Relaxed point defects in Rh5Ga2Si (Pbam)

Each is one defect in a periodic cell, named by the atoms that it adds and removes. Nearby atoms may have rearranged, and its site needn't be the most stable one. Unless it was free, the lattice is the bulk crystal's, which may come from another functional.

One Rh vacancy (Ga16Rh39Si8), relaxed in r2SCAN:
63
Lattice="-5.2718 0 8.1112 -5.2718 0 -8.1112 0 -10.0669 0" pbc="T T T"
Rh -5.269 -0.011 -8.105
Ga -5.96 -8.603 -6.083
Rh -6.059 -5.97 -6.083
Ga -4.601 -1.537 -6.083
Rh -7.183 -7.803 -4.052
Rh -4.55 -7.277 -4.079
Rh -7.905 -5.035 -4.053
Si -5.206 -4.997 -4.064
Rh -2.654 -5.029 -4.057
Rh -5.994 -2.794 -4.068
Rh -3.378 -2.273 -4.062
Si -7.905 -0.001 -4.052
Rh -5.269 -0.011 -4.062
Si -2.645 -0.007 -4.052
Rh -8.774 -9.002 -2.029
Rh -3.503 -9.002 -2.027
Ga -5.972 -8.654 -2.026
Ga -8.591 -6.457 -2.031
Ga -3.32 -6.457 -2.024
Rh -6.098 -6.102 -2.045
Rh -4.416 -3.946 -2.027
Ga -7.2 -3.624 -2.026
Ga -1.928 -3.624 -2.029
Ga -4.579 -1.407 -2.014
Rh -7.052 -1.065 -2.017
Rh -1.78 -1.065 -2.039
Rh -7.192 -7.808 0.003
Rh -1.911 -7.803 -0.004
Rh -9.822 -7.277 0.023
Rh -4.554 -7.288 0.015
Si -10.478 -4.997 0.009
Rh -7.926 -5.029 0.001
Si -5.254 -5.035 0.005
Rh -2.633 -5.035 -0.003
Rh -6.011 -2.801 0.034
Rh -0.722 -2.794 0.012
Rh -8.65 -2.273 0.007
Rh -3.361 -2.255 0.01
Si -7.917 -0.007 -0.003
Rh -5.286 -0.003 0.012
Si -2.633 -0.001 -0.003
Rh -8.768 -9.009 2.028
Rh -3.478 -9.009 2.028
Ga -5.957 -8.623 2.028
Ga -3.278 -6.46 2.028
Ga -8.615 -6.432 2.028
Rh -6.155 -6.071 2.028
Rh -4.405 -3.981 2.028
Ga -7.486 -3.591 2.028
Ga -1.942 -3.614 2.028
Ga -4.601 -1.436 2.028
Rh -7.077 -1.08 2.028
Rh -1.761 -1.071 2.028
Rh -4.554 -7.288 4.041
Rh -6.011 -2.801 4.021
Rh -3.361 -2.255 4.045
Rh -5.286 -0.003 4.044
Rh -7.192 -7.808 4.052
Si -5.254 -5.035 4.05
Ga -5.972 -8.654 6.081
Rh -6.098 -6.102 6.1
Rh -4.416 -3.946 6.083
Ga -4.579 -1.407 6.069

One Ga vacancy (Ga15Rh40Si8), relaxed in r2SCAN:
63
Lattice="-5.2718 0 8.1112 -5.2718 0 -8.1112 0 -10.0669 0" pbc="T T T"
Ga -5.956 -8.701 -6.083
Rh -6.119 -6.101 -6.083
Rh -4.473 -3.889 -6.083
Rh -7.19 -7.806 -4.066
Rh -4.558 -7.29 -4.051
Rh -7.9 -5.031 -4.055
Si -5.267 -5.02 -4.056
Rh -2.649 -5.034 -4.063
Rh -3.386 -2.265 -4.102
Si -7.883 -0.011 -4.064
Rh -5.262 -0.017 -4.064
Si -2.708 -0.018 -4.089
Rh -5.981 -2.748 -4.031
Rh -1.787 -1.069 -2.051
Rh -8.756 -8.999 -2.037
Rh -3.484 -8.999 -2.018
Ga -5.967 -8.673 -2.048
Ga -8.608 -6.446 -2.03
Ga -3.336 -6.446 -2.025
Rh -6.129 -6.1 -2.026
Rh -4.414 -3.963 -2.019
Ga -7.215 -3.613 -2.011
Ga -1.943 -3.613 -2.045
Ga -4.565 -1.413 -2.036
Rh -7.059 -1.069 -2.005
Rh -7.191 -7.826 -0.011
Rh -1.919 -7.806 0.011
Rh -9.83 -7.29 -0.005
Rh -4.559 -7.297 0.004
Si -10.539 -5.02 0
Rh -7.92 -5.034 0.008
Si -5.277 -5.033 0.007
Rh -2.628 -5.031 0
Rh -5.991 -2.775 0.015
Rh -0.709 -2.748 -0.025
Rh -8.658 -2.265 0.046
Rh -3.343 -2.255 0.004
Rh -10.534 -0.017 0.008
Si -7.979 -0.018 0.034
Rh -5.261 -0.001 -0.002
Si -2.611 -0.011 0.008
Rh -8.769 -8.977 2.028
Rh -3.477 -9.02 2.028
Ga -5.971 -8.653 2.028
Ga -3.33 -6.453 2.028
Ga -8.626 -6.435 2.028
Rh -6.139 -6.095 2.028
Rh -4.399 -3.967 2.028
Ga -7.272 -3.578 2.028
Ga -1.903 -3.594 2.028
Ga -4.565 -1.411 2.028
Rh -7.051 -1.052 2.028
Rh -1.698 -1.066 2.028
Si -5.277 -5.033 4.048
Rh -5.991 -2.775 4.04
Rh -7.191 -7.826 4.066
Rh -4.559 -7.297 4.052
Rh -3.343 -2.255 4.052
Rh -5.261 -0.001 4.058
Ga -5.967 -8.673 6.103
Rh -6.129 -6.1 6.082
Rh -4.414 -3.963 6.075
Ga -4.565 -1.413 6.091

One Si vacancy (Ga16Rh40Si7), relaxed in r2SCAN:
63
Lattice="-5.2718 0 8.1112 -5.2718 0 -8.1112 0 -10.0669 0" pbc="T T T"
Ga -5.972 -8.654 -6.089
Rh -6.122 -6.096 -6.117
Rh -4.422 -3.971 -6.117
Ga -4.572 -1.413 -6.089
Rh -7.182 -7.794 -4.07
Rh -4.546 -7.286 -4.069
Si -5.272 -5.033 -4.07
Rh -2.636 -5.033 -4.056
Rh -5.998 -2.78 -4.069
Rh -3.361 -2.273 -4.07
Rh -5.272 0 -4.056
Si -2.636 0 -4.056
Rh -8.758 -8.988 -2.033
Rh -3.497 -9.001 -2.023
Ga -5.981 -8.648 -2.027
Ga -3.332 -6.452 -2.033
Ga -8.66 -6.389 -1.976
Rh -6.131 -6.105 -2.044
Rh -4.413 -3.962 -2.044
Ga -1.884 -3.678 -1.976
Ga -7.211 -3.615 -2.033
Ga -4.563 -1.419 -2.027
Rh -7.047 -1.066 -2.023
Rh -1.785 -1.079 -2.033
Si -7.913 -10.063 0
Rh -7.214 -7.792 0
Rh -1.924 -7.789 0
Rh -9.875 -7.26 0
Rh -4.574 -7.3 0
Rh -2.719 -5.051 0
Rh -7.825 -5.016 0
Si -5.272 -5.033 0
Rh -5.969 -2.767 0
Rh -0.669 -2.807 0
Rh -8.619 -2.278 0
Rh -3.329 -2.275 0
Rh -5.272 0 0
Si -2.631 -0.003 0
Rh 0 0 0
Rh -8.758 -8.988 2.033
Rh -3.497 -9.001 2.023
Ga -5.981 -8.648 2.027
Ga -3.332 -6.452 2.033
Ga -8.66 -6.389 1.976
Rh -6.131 -6.105 2.044
Rh -4.413 -3.962 2.044
Ga -1.884 -3.678 1.976
Ga -7.211 -3.615 2.033
Ga -4.563 -1.419 2.027
Rh -7.047 -1.066 2.023
Rh -1.785 -1.079 2.033
Rh -7.182 -7.794 4.07
Rh -4.546 -7.286 4.069
Si -5.272 -5.033 4.07
Rh -2.636 -5.033 4.056
Rh -5.998 -2.78 4.069
Rh -3.361 -2.273 4.07
Rh -5.272 0 4.056
Si -2.636 0 4.056
Ga -5.972 -8.654 6.089
Rh -6.122 -6.096 6.117
Rh -4.422 -3.971 6.117
Ga -4.572 -1.413 6.089
